Relaxed structures: Rb2CdPb

In Rb2CdPb, one Pb atom in 8 was replaced by In, Sb or Bi. All runs used one cell of 32 atoms, in which the atoms and the lattice relaxed.

Rb2CdPb (Cmcm), relaxed in PBEsol (our DFT code):
{"group": "Cmcm", "cell": {"a": 11.336, "b": 8.792, "c": 6.661}, "sites": [["Cd", "4a", 0, 0, 0], ["Pb", "4c", 0, 0.2612, 0.75], ["Rb", "8g", 0.1723, 0.3542, 0.25]]}

Rb2CdPb (Cmcm), relaxed in r2SCAN+rVV10 (our DFT code):
{"group": "Cmcm", "cell": {"a": 11.34, "b": 8.8, "c": 6.663}, "sites": [["Cd", "4a", 0, 0, 0], ["Pb", "4c", 0, 0.2608, 0.75], ["Rb", "8g", 0.171, 0.3557, 0.25]]}

Rb2CdPb (Cmcm), relaxed in HSE06 (VASP):
{"group": "Cmcm", "cell": {"a": 11.541, "b": 8.939, "c": 6.812}, "sites": [["Cd", "4a", 0, 0, 0], ["Pb", "4c", 0, 0.2575, 0.75], ["Rb", "8g", 0.1722, 0.3548, 0.25]]}

Rb2CdPb (Cmcm), relaxed in revPBE0 (VASP):
{"group": "Cmcm", "cell": {"a": 11.79, "b": 9.278, "c": 6.935}, "sites": [["Cd", "4a", 0, 0, 0], ["Pb", "4c", 0, 0.2473, 0.75], ["Rb", "8g", 0.172, 0.3561, 0.25]]}

Rb2CdPb (Cmcm), relaxed in LDA (CP2K):
{"group": "Cmcm", "cell": {"a": 11.077, "b": 8.594, "c": 6.501}, "sites": [["Cd", "4a", 0, 0, 0], ["Pb", "4c", 0, 0.2632, 0.75], ["Rb", "8g", 0.1725, 0.3547, 0.25]]}

In substituting for Pb in Rb2CdPb (Cmcm), 1 in 8, spin-polarized, relaxed in r2SCAN (our DFT code):
{"group": "Amm2", "cell": {"a": 11.433, "b": 13.564, "c": 17.805}, "sites": [["Cd", "4d", 0, 0.1232, 0.8748], ["Cd", "4d", 0, 0.1267, 0.3756], ["Cd", "4e", 0.5, 0.1246, 0.6241], ["Cd", "4e", 0.5, 0.1266, 0.1256], ["In", "2b", 0.5, 0, 0.9996], ["Pb", "2a", 0, 0, 0.2479], ["Pb", "2a", 0, 0, 0.7452], ["Pb", "2b", 0.5, 0, 0.4949], ["Pb", "4d", 0, 0.2473, 0.004], ["Pb", "4e", 0.5, 0.2468, 0.7541], ["Rb", "4c", 0.1713, 0, 0.5516], ["Rb", "4c", 0.1738, 0, 0.0544], ["Rb", "4c", 0.3305, 0, 0.8026], ["Rb", "4c", 0.3319, 0, 0.3001], ["Rb", "8f", 0.1714, 0.2488, 0.6979], ["Rb", "8f", 0.3304, 0.2485, 0.4467]]}

In substituting for Pb in Rb2CdPb (Cmcm), 1 in 8, spin-polarized, relaxed in PBEsol (our DFT code):
{"group": "Amm2", "cell": {"a": 11.299, "b": 13.331, "c": 17.63}, "sites": [["Cd", "4d", 0, 0.1242, 0.8747], ["Cd", "4d", 0, 0.125, 0.3755], ["Cd", "4e", 0.5, 0.1241, 0.6244], ["Cd", "4e", 0.5, 0.1255, 0.1254], ["In", "2b", 0.5, 0, 0.9979], ["Pb", "2a", 0, 0, 0.2451], ["Pb", "2a", 0, 0, 0.7439], ["Pb", "2b", 0.5, 0, 0.4933], ["Pb", "4d", 0, 0.2487, 0.0054], ["Pb", "4e", 0.5, 0.2465, 0.7559], ["Rb", "4c", 0.1726, 0, 0.552], ["Rb", "4c", 0.174, 0, 0.0535], ["Rb", "4c", 0.3287, 0, 0.8028], ["Rb", "4c", 0.3303, 0, 0.2998], ["Rb", "8f", 0.1727, 0.2494, 0.6979], ["Rb", "8f", 0.3289, 0.2484, 0.4474]]}

In substituting for Pb in Rb2CdPb (Cmcm), 1 in 8, spin-polarized, relaxed in r2SCAN+rVV10 (our DFT code):
{"group": "Amm2", "cell": {"a": 11.29, "b": 13.357, "c": 17.667}, "sites": [["Cd", "4d", 0, 0.1233, 0.8749], ["Cd", "4d", 0, 0.1268, 0.3755], ["Cd", "4e", 0.5, 0.1246, 0.6241], ["Cd", "4e", 0.5, 0.1271, 0.1254], ["In", "2b", 0.5, 0, 0.9984], ["Pb", "2a", 0, 0, 0.2466], ["Pb", "2a", 0, 0, 0.744], ["Pb", "2b", 0.5, 0, 0.4936], ["Pb", "4d", 0, 0.2473, 0.0054], ["Pb", "4e", 0.5, 0.2467, 0.7555], ["Rb", "4c", 0.1713, 0, 0.5523], ["Rb", "4c", 0.1743, 0, 0.0549], ["Rb", "4c", 0.3302, 0, 0.8033], ["Rb", "4c", 0.3322, 0, 0.3006], ["Rb", "8f", 0.1714, 0.2489, 0.6973], ["Rb", "8f", 0.3303, 0.2483, 0.4461]]}

In substituting for Pb in Rb2CdPb (Cmcm), 1 in 8, spin-polarized, relaxed in HSE06 (VASP):
{"group": "Amm2", "cell": {"a": 11.51, "b": 13.648, "c": 17.942}, "sites": [["Cd", "4d", 0, 0.1231, 0.8749], ["Cd", "4d", 0, 0.1268, 0.3757], ["Cd", "4e", 0.5, 0.1245, 0.6238], ["Cd", "4e", 0.5, 0.1268, 0.126], ["In", "2b", 0.5, 0, 0.9996], ["Pb", "2a", 0, 0, 0.2484], ["Pb", "2a", 0, 0, 0.7456], ["Pb", "2b", 0.5, 0, 0.4948], ["Pb", "4d", 0, 0.2471, 0.0037], ["Pb", "4e", 0.5, 0.2461, 0.7537], ["Rb", "4c", 0.1729, 0, 0.5519], ["Rb", "4c", 0.1744, 0, 0.0547], ["Rb", "4c", 0.3295, 0, 0.8021], ["Rb", "4c", 0.3305, 0, 0.3003], ["Rb", "8f", 0.1726, 0.2486, 0.6979], ["Rb", "8f", 0.3293, 0.2484, 0.4466]]}

In substituting for Pb in Rb2CdPb (Cmcm), 1 in 8, spin-polarized, relaxed in revPBE0 (our DFT code):
{"group": "Amm2", "cell": {"a": 11.699, "b": 13.89, "c": 18.185}, "sites": [["Cd", "4d", 0, 0.1232, 0.8749], ["Cd", "4d", 0, 0.1269, 0.3757], ["Cd", "4e", 0.5, 0.1248, 0.6239], ["Cd", "4e", 0.5, 0.1266, 0.126], ["In", "2b", 0.5, 0, 0.0003], ["Pb", "2a", 0, 0, 0.2499], ["Pb", "2a", 0, 0, 0.7473], ["Pb", "2b", 0.5, 0, 0.4966], ["Pb", "4d", 0, 0.2472, 0.0022], ["Pb", "4e", 0.5, 0.2469, 0.7521], ["Rb", "4c", 0.1735, 0, 0.5516], ["Rb", "4c", 0.1743, 0, 0.0545], ["Rb", "4c", 0.3297, 0, 0.3003], ["Rb", "4c", 0.3297, 0, 0.8018], ["Rb", "8f", 0.1731, 0.2483, 0.6982], ["Rb", "8f", 0.3289, 0.2485, 0.4467]]}

In substituting for Pb in Rb2CdPb (Cmcm), 1 in 8, spin-polarized, relaxed in LDA (CP2K) (doubtful):
{"group": "Amm2", "cell": {"a": 11.005, "b": 13.049, "c": 17.256}, "sites": [["Cd", "4d", 0, 0.1239, 0.8744], ["Cd", "4d", 0, 0.1243, 0.3758], ["Cd", "4e", 0.5, 0.1243, 0.6244], ["Cd", "4e", 0.5, 0.1271, 0.1257], ["In", "2b", 0.5, 0, 0.9976], ["Pb", "2a", 0, 0, 0.2444], ["Pb", "2a", 0, 0, 0.7428], ["Pb", "2b", 0.5, 0, 0.4927], ["Pb", "4d", 0, 0.2482, 0.0057], ["Pb", "4e", 0.5, 0.2456, 0.7571], ["Rb", "4c", 0.1728, 0, 0.5525], ["Rb", "4c", 0.1751, 0, 0.0536], ["Rb", "4c", 0.3282, 0, 0.803], ["Rb", "4c", 0.3307, 0, 0.2999], ["Rb", "8f", 0.1727, 0.2495, 0.6979], ["Rb", "8f", 0.3287, 0.2477, 0.4467]]}

Sb substituting for Pb in Rb2CdPb (Cmcm), 1 in 8, relaxed in r2SCAN (our DFT code):
{"group": "Amm2", "cell": {"a": 11.45, "b": 13.31, "c": 17.915}, "sites": [["Cd", "4d", 0, 0.1242, 0.8755], ["Cd", "4d", 0, 0.1272, 0.3757], ["Cd", "4e", 0.5, 0.1202, 0.126], ["Cd", "4e", 0.5, 0.1236, 0.6223], ["Pb", "2a", 0, 0, 0.2477], ["Pb", "2a", 0, 0, 0.746], ["Pb", "2b", 0.5, 0, 0.4924], ["Pb", "4d", 0, 0.2477, 0.0053], ["Pb", "4e", 0.5, 0.2483, 0.2509], ["Rb", "4c", 0.1719, 0, 0.553], ["Rb", "4c", 0.1748, 0, 0.0543], ["Rb", "4c", 0.3282, 0, 0.3052], ["Rb", "4c", 0.329, 0, 0.8014], ["Rb", "8f", 0.1695, 0.2497, 0.6976], ["Rb", "8f", 0.3295, 0.2491, 0.9474], ["Sb", "2b", 0.5, 0, 0.9946]]}

Sb substituting for Pb in Rb2CdPb (Cmcm), 1 in 8, relaxed in PBEsol (our DFT code):
{"group": "Amm2", "cell": {"a": 11.306, "b": 13.121, "c": 17.723}, "sites": [["Cd", "4d", 0, 0.1238, 0.8755], ["Cd", "4d", 0, 0.1269, 0.3758], ["Cd", "4e", 0.5, 0.1221, 0.1253], ["Cd", "4e", 0.5, 0.1242, 0.6224], ["Pb", "2a", 0, 0, 0.246], ["Pb", "2a", 0, 0, 0.7441], ["Pb", "2b", 0.5, 0, 0.4912], ["Pb", "4d", 0, 0.2476, 0.0067], ["Pb", "4e", 0.5, 0.2482, 0.2529], ["Rb", "4c", 0.1732, 0, 0.5528], ["Rb", "4c", 0.1754, 0, 0.0538], ["Rb", "4c", 0.3267, 0, 0.3046], ["Rb", "4c", 0.3276, 0, 0.8012], ["Rb", "8f", 0.1708, 0.2498, 0.6979], ["Rb", "8f", 0.3278, 0.249, 0.9476], ["Sb", "2b", 0.5, 0, 0.9944]]}

Sb substituting for Pb in Rb2CdPb (Cmcm), 1 in 8, relaxed in r2SCAN+rVV10 (our DFT code):
{"group": "Amm2", "cell": {"a": 11.303, "b": 13.12, "c": 17.76}, "sites": [["Cd", "4d", 0, 0.1243, 0.8756], ["Cd", "4d", 0, 0.1273, 0.3757], ["Cd", "4e", 0.5, 0.1203, 0.1258], ["Cd", "4e", 0.5, 0.1236, 0.6224], ["Pb", "2a", 0, 0, 0.2464], ["Pb", "2a", 0, 0, 0.7448], ["Pb", "2b", 0.5, 0, 0.4913], ["Pb", "4d", 0, 0.2478, 0.0067], ["Pb", "4e", 0.5, 0.2482, 0.2522], ["Rb", "4c", 0.1721, 0, 0.5537], ["Rb", "4c", 0.1754, 0, 0.0552], ["Rb", "4c", 0.3278, 0, 0.3056], ["Rb", "4c", 0.3288, 0, 0.8021], ["Rb", "8f", 0.1697, 0.2496, 0.6971], ["Rb", "8f", 0.3291, 0.2489, 0.9465], ["Sb", "2b", 0.5, 0, 0.993]]}

Sb substituting for Pb in Rb2CdPb (Cmcm), 1 in 8, relaxed in HSE06 (VASP):
{"group": "Amm2", "cell": {"a": 11.587, "b": 13.508, "c": 18.071}, "sites": [["Cd", "4d", 0, 0.1239, 0.8753], ["Cd", "4d", 0, 0.1269, 0.3757], ["Cd", "4e", 0.5, 0.1245, 0.124], ["Cd", "4e", 0.5, 0.1253, 0.6226], ["Pb", "2a", 0, 0, 0.2486], ["Pb", "2a", 0, 0, 0.7467], ["Pb", "2b", 0.5, 0, 0.4952], ["Pb", "4d", 0, 0.2474, 0.004], ["Pb", "4e", 0.5, 0.2465, 0.2503], ["Rb", "4c", 0.1724, 0, 0.5526], ["Rb", "4c", 0.1745, 0, 0.0533], ["Rb", "4c", 0.3258, 0, 0.3047], ["Rb", "4c", 0.3272, 0, 0.801], ["Rb", "8f", 0.1704, 0.2499, 0.6984], ["Rb", "8f", 0.3266, 0.2494, 0.9478], ["Sb", "2b", 0.5, 0, 0.9976]]}

Sb substituting for Pb in Rb2CdPb (Cmcm), 1 in 8, relaxed in LDA (CP2K):
{"group": "Amm2", "cell": {"a": 11.054, "b": 12.825, "c": 17.33}, "sites": [["Cd", "4d", 0, 0.1239, 0.8756], ["Cd", "4d", 0, 0.1267, 0.3758], ["Cd", "4e", 0.5, 0.123, 0.1258], ["Cd", "4e", 0.5, 0.1244, 0.6227], ["Pb", "2a", 0, 0, 0.2449], ["Pb", "2a", 0, 0, 0.7432], ["Pb", "2b", 0.5, 0, 0.4907], ["Pb", "4d", 0, 0.2478, 0.0077], ["Pb", "4e", 0.5, 0.2487, 0.2545], ["Rb", "4c", 0.1732, 0, 0.5532], ["Rb", "4c", 0.1755, 0, 0.0542], ["Rb", "4c", 0.3265, 0, 0.3046], ["Rb", "4c", 0.327, 0, 0.8011], ["Rb", "8f", 0.1711, 0.2498, 0.6977], ["Rb", "8f", 0.3272, 0.2494, 0.9469], ["Sb", "2b", 0.5, 0, 0.9924]]}

Bi substituting for Pb in Rb2CdPb (Cmcm), 1 in 8, relaxed in r2SCAN (our DFT code):
{"group": "Amm2", "cell": {"a": 11.47, "b": 13.333, "c": 17.954}, "sites": [["Bi", "2b", 0.5, 0, 0.9924], ["Cd", "4d", 0, 0.1243, 0.8754], ["Cd", "4d", 0, 0.1267, 0.3757], ["Cd", "4e", 0.5, 0.121, 0.1278], ["Cd", "4e", 0.5, 0.1245, 0.6227], ["Pb", "2a", 0, 0, 0.2477], ["Pb", "2a", 0, 0, 0.7461], ["Pb", "2b", 0.5, 0, 0.4934], ["Pb", "4d", 0, 0.2481, 0.0049], ["Pb", "4e", 0.5, 0.2493, 0.2522], ["Rb", "4c", 0.1717, 0, 0.5535], ["Rb", "4c", 0.1734, 0, 0.054], ["Rb", "4c", 0.328, 0, 0.7996], ["Rb", "4c", 0.3284, 0, 0.3051], ["Rb", "8f", 0.1698, 0.2499, 0.1975], ["Rb", "8f", 0.3286, 0.2492, 0.4471]]}

Bi substituting for Pb in Rb2CdPb (Cmcm), 1 in 8, relaxed in PBEsol (our DFT code):
{"group": "Amm2", "cell": {"a": 11.327, "b": 13.141, "c": 17.763}, "sites": [["Bi", "2b", 0.5, 0, 0.9924], ["Cd", "4d", 0, 0.124, 0.8751], ["Cd", "4d", 0, 0.1267, 0.3755], ["Cd", "4e", 0.5, 0.1228, 0.1275], ["Cd", "4e", 0.5, 0.1248, 0.6231], ["Pb", "2a", 0, 0, 0.2458], ["Pb", "2a", 0, 0, 0.7439], ["Pb", "2b", 0.5, 0, 0.4924], ["Pb", "4d", 0, 0.2479, 0.0061], ["Pb", "4e", 0.5, 0.2494, 0.2544], ["Rb", "4c", 0.1726, 0, 0.5524], ["Rb", "4c", 0.1737, 0, 0.0535], ["Rb", "4c", 0.3264, 0, 0.7999], ["Rb", "4c", 0.3267, 0, 0.3048], ["Rb", "8f", 0.1711, 0.25, 0.1977], ["Rb", "8f", 0.327, 0.2494, 0.4475]]}

Bi substituting for Pb in Rb2CdPb (Cmcm), 1 in 8, relaxed in r2SCAN+rVV10 (our DFT code):
{"group": "Amm2", "cell": {"a": 11.322, "b": 13.141, "c": 17.799}, "sites": [["Bi", "2b", 0.5, 0, 0.9913], ["Cd", "4d", 0, 0.1242, 0.8753], ["Cd", "4d", 0, 0.1268, 0.3756], ["Cd", "4e", 0.5, 0.1213, 0.1277], ["Cd", "4e", 0.5, 0.1245, 0.6229], ["Pb", "2a", 0, 0, 0.2463], ["Pb", "2a", 0, 0, 0.7446], ["Pb", "2b", 0.5, 0, 0.4925], ["Pb", "4d", 0, 0.248, 0.006], ["Pb", "4e", 0.5, 0.2493, 0.2537], ["Rb", "4c", 0.1717, 0, 0.5535], ["Rb", "4c", 0.1739, 0, 0.0549], ["Rb", "4c", 0.3277, 0, 0.8007], ["Rb", "4c", 0.328, 0, 0.3058], ["Rb", "8f", 0.1701, 0.2498, 0.6968], ["Rb", "8f", 0.3283, 0.2494, 0.4464]]}

Bi substituting for Pb in Rb2CdPb (Cmcm), 1 in 8, relaxed in HSE06 (VASP):
{"group": "Amm2", "cell": {"a": 11.567, "b": 13.486, "c": 18.067}, "sites": [["Bi", "2b", 0.5, 0, 0.9959], ["Cd", "4d", 0, 0.1243, 0.8751], ["Cd", "4d", 0, 0.1264, 0.3756], ["Cd", "4e", 0.5, 0.1255, 0.6229], ["Cd", "4e", 0.5, 0.1268, 0.126], ["Pb", "2a", 0, 0, 0.2479], ["Pb", "2a", 0, 0, 0.7464], ["Pb", "2b", 0.5, 0, 0.4951], ["Pb", "4d", 0, 0.248, 0.004], ["Pb", "4e", 0.5, 0.249, 0.2526], ["Rb", "4c", 0.1725, 0, 0.5534], ["Rb", "4c", 0.1731, 0, 0.0532], ["Rb", "4c", 0.3266, 0, 0.7998], ["Rb", "4c", 0.3269, 0, 0.3043], ["Rb", "8f", 0.1709, 0.2499, 0.1978], ["Rb", "8f", 0.3264, 0.2488, 0.4473]]}

Bi substituting for Pb in Rb2CdPb (Cmcm), 1 in 8, relaxed in LDA (CP2K):
{"group": "Amm2", "cell": {"a": 11.069, "b": 12.837, "c": 17.366}, "sites": [["Bi", "2b", 0.5, 0, 0.9907], ["Cd", "4d", 0, 0.1238, 0.8748], ["Cd", "4d", 0, 0.1267, 0.3752], ["Cd", "4e", 0.5, 0.1232, 0.1283], ["Cd", "4e", 0.5, 0.1248, 0.6235], ["Pb", "2a", 0, 0, 0.2445], ["Pb", "2a", 0, 0, 0.7425], ["Pb", "2b", 0.5, 0, 0.492], ["Pb", "4d", 0, 0.2478, 0.0068], ["Pb", "4e", 0.5, 0.2499, 0.2561], ["Rb", "4c", 0.1724, 0, 0.5521], ["Rb", "4c", 0.1739, 0, 0.054], ["Rb", "4c", 0.3256, 0, 0.8006], ["Rb", "4c", 0.3262, 0, 0.3053], ["Rb", "8f", 0.1715, 0.2498, 0.6971], ["Rb", "8f", 0.3267, 0.2493, 0.4472]]}
